Relaxed crystal structures

MgO (R-3m), relaxed in r2SCAN:
{"group": "R-3m", "cell": {"a": 2.958, "c": 51.736}, "sites": [["O", "3a", 0, 0, 0], ["Mg", "6c", 0, 0, 0.3568], ["O", "6c", 0, 0, 0.7137], ["Mg", "6c", 0, 0, 0.0705], ["O", "6c", 0, 0, 0.4284], ["Mg", "6c", 0, 0, 0.1197], ["O", "6c", 0, 0, 0.8098], ["Mg", "3b", 0, 0, 0.5]]}

LiMgAlO3 (P3112), relaxed in r2SCAN:
{"group": "P3_112", "cell": {"a": 4.973, "c": 6.954}, "sites": [["Li", "3a", 0.1124, 0.8876, "1/3"], ["Mg", "3a", 0.7804, 0.2196, "1/3"], ["Al", "3a", 0.4427, 0.5573, "1/3"], ["O", "3b", 0.1323, 0.8677, "5/6"], ["O", "3b", 0.43, 0.57, "5/6"], ["O", "3b", 0.7743, 0.2257, "5/6"]]}

MgBe3O4 (I-42m), relaxed in r2SCAN:
{"group": "I-42m", "cell": {"a": 4.032, "c": 7.801}, "sites": [["Mg", "2a", 0, 0, 0], ["Be", "2b", 0, 0, 0.5], ["Be", "4d", 0, 0.5, 0.25], ["O", "8i", 0.2773, 0.2773, 0.136]]}
